Relaxed structures: Fm-3m Li2O(111) on P63mc GaN(0001)A

4 cells of Li2O(111) on 4 of GaN(0001)A, with [1-10] along [11-20]; the film is strained by −1.4% and −1.4% in the plane and +0.8% along its normal. The learned potential PET-MAD placed the film on the substrate, for up to three pairs of terminations. DFT then relaxed up to 6 Å on each side of the interface, with the rest of the substrate held and the rest of the film rigid, and the same atoms of each slab alone.

The interface (36 Ga, 56 Li, 36 N and 28 O atoms), relaxed in r2SCAN+rVV10:
156
Lattice="6.3647 0 0 -3.1824 5.512 0 0 0 56" pbc="T T F"
Ga 3.207 3.675 7.191
N 3.183 3.672 9.123
N 1.587 0.918 9.271
N 4.774 0.918 9.27
N -0.002 3.671 9.271
Ga -0.001 1.836 9.664
Ga 3.182 1.805 9.715
Ga -1.565 4.608 9.717
Ga 1.565 4.607 9.713
N 0.001 1.837 11.728
N 3.183 1.847 11.724
N -1.599 4.588 11.725
N 1.6 4.588 11.723
Ga 1.589 0.92 12.296
Ga 4.778 0.92 12.296
Ga 0.001 3.671 12.296
Ga 3.183 3.675 12.32
N 1.591 0.919 14.28
N 4.774 0.919 14.28
N 0 3.675 14.28
N 3.182 3.675 14.28
Ga 0 1.837 14.919
Ga 3.182 1.837 14.919
Ga -1.591 4.593 14.919
Ga 1.591 4.593 14.919
N 0 1.837 16.871
N 3.182 1.837 16.871
N -1.591 4.593 16.871
N 1.591 4.593 16.871
Ga 1.591 0.919 17.51
Ga 4.774 0.919 17.51
Ga 0 3.675 17.51
Ga 3.182 3.675 17.51
N 1.591 0.919 19.463
N 4.774 0.919 19.463
N 0 3.675 19.463
N 3.182 3.675 19.463
Ga 0 1.837 20.102
Ga 3.182 1.837 20.102
Ga -1.591 4.593 20.102
Ga 1.591 4.593 20.102
N 0 1.837 22.054
N 3.182 1.837 22.054
N -1.591 4.593 22.054
N 1.591 4.593 22.054
Ga 1.591 0.919 22.693
Ga 4.774 0.919 22.693
Ga 0 3.675 22.693
Ga 3.182 3.675 22.693
N 1.591 0.919 24.645
N 4.774 0.919 24.645
N 0 3.675 24.645
N 3.182 3.675 24.645
Ga 0 1.837 25.284
Ga 3.182 1.837 25.284
Ga -1.591 4.593 25.284
Ga 1.591 4.593 25.284
N -0.009 1.834 27.234
N 3.19 1.834 27.234
N -1.592 4.596 27.229
N 1.591 4.599 27.227
Ga 1.591 0.926 27.817
Ga 4.773 0.905 27.93
Ga 0.01 3.677 27.87
Ga 3.171 3.677 27.871
N 1.591 0.926 29.809
N -0.016 3.677 29.802
N 3.196 3.678 29.802
N 4.773 0.93 29.88
Li 1.591 4.505 30.245
Ga -1.592 4.563 30.221
Ga 0.008 1.884 30.326
Ga 3.174 1.885 30.325
Li 0.172 5.387 31.741
Li 3.01 5.386 31.744
Li 4.772 2.739 31.997
O -0.067 1.748 32.339
O 3.248 1.748 32.339
O -1.592 4.577 32.258
O 1.59 4.62 32.537
Li 1.591 0.984 32.816
Li 0.238 3.517 32.948
Li 2.939 3.515 32.948
Li 4.772 0.836 33.115
Li -1.593 4.535 34.225
Li 0.006 1.756 34.37
Li 3.174 1.756 34.37
Li 1.59 4.553 34.409
O 1.59 0.853 34.971
O 4.772 0.869 35.043
O -0.002 3.593 34.99
O 3.181 3.593 34.99
Li 1.589 2.686 35.663
Li 4.772 2.711 35.661
Li -0.028 5.43 35.659
Li 3.207 5.431 35.659
Li 1.589 0.849 36.988
Li 4.772 0.849 36.988
Li -0.002 3.605 36.988
Li 3.181 3.605 36.988
O 1.59 2.687 37.652
O 4.772 2.687 37.652
O -0.002 5.443 37.652
O 3.181 5.443 37.652
Li -0.002 1.768 38.316
Li 3.181 1.768 38.316
Li -1.593 4.524 38.316
Li 1.589 4.524 38.316
Li 1.59 2.687 39.644
Li 4.772 2.687 39.644
Li -0.002 5.443 39.644
Li 3.181 5.443 39.644
O -0.002 1.768 40.308
O 3.181 1.768 40.308
O -1.593 4.524 40.308
O 1.589 4.524 40.308
Li 1.589 0.849 40.972
Li 4.772 0.849 40.972
Li -0.002 3.605 40.972
Li 3.181 3.605 40.972
Li -0.002 1.768 42.3
Li 3.181 1.768 42.3
Li -1.593 4.524 42.3
Li 1.589 4.524 42.3
O 1.589 0.849 42.964
O 4.772 0.849 42.964
O -0.002 3.605 42.964
O 3.181 3.605 42.964
Li 1.59 2.687 43.628
Li 4.772 2.687 43.628
Li -0.002 5.443 43.628
Li 3.181 5.443 43.628
Li 1.591 0.847 44.939
Li 4.773 0.847 44.939
Li -0.001 3.603 44.939
Li 3.182 3.603 44.939
O 1.594 2.686 45.589
O 4.777 2.686 45.589
O 0.003 5.442 45.589
O 3.186 5.442 45.589
Li -0.001 1.765 46.253
Li 3.181 1.765 46.253
Li -1.592 4.521 46.253
Li 1.59 4.521 46.253
Li 1.594 2.687 47.572
Li 4.776 2.687 47.572
Li 0.003 5.442 47.572
Li 3.185 5.442 47.572
O 0.001 1.767 48.237
O 3.184 1.767 48.237
O -1.59 4.523 48.237
O 1.592 4.523 48.237
Li 1.592 0.847 48.875
Li 4.774 0.847 48.875
Li 0 3.603 48.875
Li 3.183 3.603 48.875

The strained slab of Fm-3m Li2O(111) alone (56 Li and 28 O atoms), relaxed in r2SCAN+rVV10:
84
Lattice="6.3647 0 0 -3.1824 5.512 0 0 0 30.24" pbc="T T F"
Li 1.588 2.689 6.532
Li 4.771 2.689 6.532
Li -0.003 5.445 6.532
Li 3.179 5.445 6.532
O -0.002 1.771 7.167
O 3.18 1.771 7.167
O -1.594 4.527 7.167
O 1.589 4.527 7.167
Li 1.589 0.852 7.837
Li 4.771 0.852 7.837
Li -0.003 3.608 7.837
Li 3.18 3.608 7.837
Li -0.003 1.771 9.159
Li 3.18 1.771 9.159
Li -1.594 4.527 9.159
Li 1.589 4.527 9.159
O 1.589 0.852 9.82
O 4.771 0.852 9.82
O -0.002 3.608 9.82
O 3.18 3.608 9.82
Li 1.588 2.69 10.484
Li 4.771 2.69 10.484
Li -0.003 5.446 10.484
Li 3.18 5.446 10.484
Li 1.589 0.853 11.799
Li 4.771 0.853 11.799
Li -0.003 3.609 11.799
Li 3.18 3.609 11.799
O 1.589 2.69 12.463
O 4.771 2.69 12.463
O -0.003 5.446 12.463
O 3.18 5.446 12.463
Li -0.003 1.771 13.127
Li 3.18 1.771 13.127
Li -1.594 4.527 13.127
Li 1.589 4.527 13.127
Li 1.589 2.69 14.455
Li 4.771 2.69 14.455
Li -0.003 5.446 14.455
Li 3.18 5.446 14.455
O -0.003 1.771 15.119
O 3.18 1.771 15.119
O -1.594 4.527 15.119
O 1.589 4.527 15.119
Li 1.589 0.853 15.783
Li 4.771 0.853 15.783
Li -0.003 3.609 15.783
Li 3.18 3.609 15.783
Li -0.003 1.771 17.111
Li 3.18 1.771 17.111
Li -1.594 4.527 17.111
Li 1.589 4.527 17.111
O 1.589 0.853 17.775
O 4.771 0.853 17.775
O -0.003 3.609 17.775
O 3.18 3.609 17.775
Li 1.589 2.69 18.439
Li 4.771 2.69 18.439
Li -0.003 5.446 18.439
Li 3.18 5.446 18.439
Li 1.59 0.851 19.75
Li 4.772 0.851 19.75
Li -0.002 3.607 19.75
Li 3.181 3.607 19.75
O 1.594 2.689 20.4
O 4.776 2.689 20.4
O 0.003 5.445 20.4
O 3.185 5.445 20.4
Li -0.002 1.769 21.064
Li 3.18 1.769 21.064
Li -1.593 4.525 21.064
Li 1.589 4.525 21.064
Li 1.593 2.69 22.383
Li 4.775 2.69 22.383
Li 0.002 5.446 22.383
Li 3.184 5.446 22.383
O 0 1.77 23.048
O 3.183 1.77 23.048
O -1.591 4.526 23.048
O 1.592 4.526 23.048
Li 1.591 0.85 23.686
Li 4.773 0.85 23.686
Li 0 3.606 23.686
Li 3.182 3.606 23.686

The interface (36 Ga, 56 Li, 36 N and 28 O atoms), relaxed in r2SCAN+rVV10:
156
Lattice="6.3647 0 0 -3.1824 5.512 0 0 0 56" pbc="T T F"
N 1.593 0.886 7.324
N -0.026 3.689 7.325
N 3.21 3.69 7.324
Ga 0.217 1.96 7.931
Ga 2.969 1.961 7.929
Ga 1.592 4.343 7.931
Ga -1.589 4.594 7.868
N -0.011 1.831 9.864
N 3.195 1.831 9.863
N -1.59 4.594 9.887
N 1.592 4.606 9.863
Ga 1.593 0.893 10.498
Ga 4.774 0.918 10.496
Ga -0.022 3.688 10.498
Ga 3.207 3.688 10.498
N 1.591 0.919 12.447
N 4.774 0.919 12.447
N 0 3.675 12.447
N 3.182 3.675 12.447
Ga 0 1.837 13.086
Ga 3.182 1.837 13.086
Ga -1.591 4.593 13.086
Ga 1.591 4.593 13.086
N 0 1.837 15.038
N 3.182 1.837 15.038
N -1.591 4.593 15.038
N 1.591 4.593 15.038
Ga 1.591 0.919 15.677
Ga 4.774 0.919 15.677
Ga 0 3.675 15.677
Ga 3.182 3.675 15.677
N 1.591 0.919 17.63
N 4.774 0.919 17.63
N 0 3.675 17.63
N 3.182 3.675 17.63
Ga 0 1.837 18.268
Ga 3.182 1.837 18.268
Ga -1.591 4.593 18.268
Ga 1.591 4.593 18.268
N 0 1.837 20.221
N 3.182 1.837 20.221
N -1.591 4.593 20.221
N 1.591 4.593 20.221
Ga 1.591 0.919 20.86
Ga 4.774 0.919 20.86
Ga 0 3.675 20.86
Ga 3.182 3.675 20.86
N 1.591 0.919 22.812
N 4.774 0.919 22.812
N 0 3.675 22.812
N 3.182 3.675 22.812
Ga 0 1.837 23.451
Ga 3.182 1.837 23.451
Ga -1.591 4.593 23.451
Ga 1.591 4.593 23.451
N -1.589 4.594 25.342
N -0.015 1.828 25.421
N 3.202 1.828 25.421
N 1.593 4.614 25.421
Ga 1.593 0.893 26.009
Ga -0.021 3.689 26.009
Ga 3.208 3.689 26.008
Ga 4.776 0.919 26.144
N 1.595 0.842 27.908
N -0.063 3.715 27.909
N 3.255 3.715 27.907
N 4.777 0.92 28.387
Ga 0.174 1.937 28.65
Ga 3.017 1.937 28.649
Ga 1.596 4.398 28.649
Ga -1.587 4.595 28.714
N 1.596 2.757 29.859
O -1.586 4.595 30.604
Li 1.599 1.164 31.109
Li 0.219 3.555 31.109
Li 2.979 3.555 31.108
Li 4.782 0.921 31.3
O -0.019 1.824 32.226
O 3.219 1.824 32.225
O 1.6 4.628 32.226
Li 1.6 2.758 32.732
Li 3.313 0.072 32.771
Li 6.254 0.071 32.768
Li 4.782 2.62 32.769
Li 0.041 1.858 34.142
Li 3.161 1.859 34.142
Li 1.602 4.56 34.142
Li -1.581 4.596 34.431
O -1.581 2.781 34.826
O -3.153 5.504 34.826
O -0.009 5.504 34.826
O 1.601 2.759 34.872
Li 4.784 0.921 35.462
Li 1.601 0.967 35.516
Li 0.05 3.654 35.516
Li 3.153 3.655 35.516
Li 0.01 0.003 36.832
Li 3.193 0.003 36.832
Li -1.581 2.759 36.832
Li 1.601 2.759 36.832
O 1.602 0.921 37.496
O 4.784 0.921 37.496
O 0.01 3.678 37.496
O 3.193 3.678 37.496
Li 0.01 1.84 38.16
Li 3.193 1.84 38.16
Li -1.581 4.596 38.16
Li 1.602 4.596 38.16
Li 1.602 0.921 39.488
Li 4.784 0.921 39.488
Li 0.01 3.678 39.488
Li 3.193 3.678 39.488
O 0.01 1.84 40.152
O 3.193 1.84 40.152
O -1.581 4.596 40.152
O 1.602 4.596 40.152
Li 0.01 0.003 40.816
Li 3.193 0.003 40.816
Li -1.581 2.759 40.816
Li 1.601 2.759 40.816
Li 0.01 1.84 42.144
Li 3.193 1.84 42.144
Li -1.581 4.596 42.144
Li 1.602 4.596 42.144
O 0.01 0.003 42.808
O 3.193 0.003 42.808
O -1.581 2.759 42.808
O 1.601 2.759 42.808
Li 1.602 0.921 43.472
Li 4.784 0.921 43.472
Li 0.01 3.678 43.472
Li 3.193 3.678 43.472
Li 0.013 0.003 44.783
Li 3.195 0.003 44.783
Li -1.579 2.759 44.783
Li 1.604 2.759 44.783
O 1.605 0.925 45.433
O 4.787 0.925 45.433
O 0.014 3.681 45.433
O 3.196 3.681 45.433
Li 0.013 1.839 46.097
Li 3.195 1.839 46.097
Li -1.578 4.595 46.097
Li 1.604 4.595 46.097
Li 1.604 0.925 47.416
Li 4.786 0.925 47.416
Li 0.013 3.681 47.416
Li 3.195 3.681 47.416
O 0.012 1.842 48.081
O 3.195 1.842 48.081
O -1.579 4.598 48.081
O 1.604 4.598 48.081
Li 0.013 0.004 48.719
Li 3.196 0.004 48.719
Li -1.578 2.759 48.719
Li 1.605 2.759 48.719
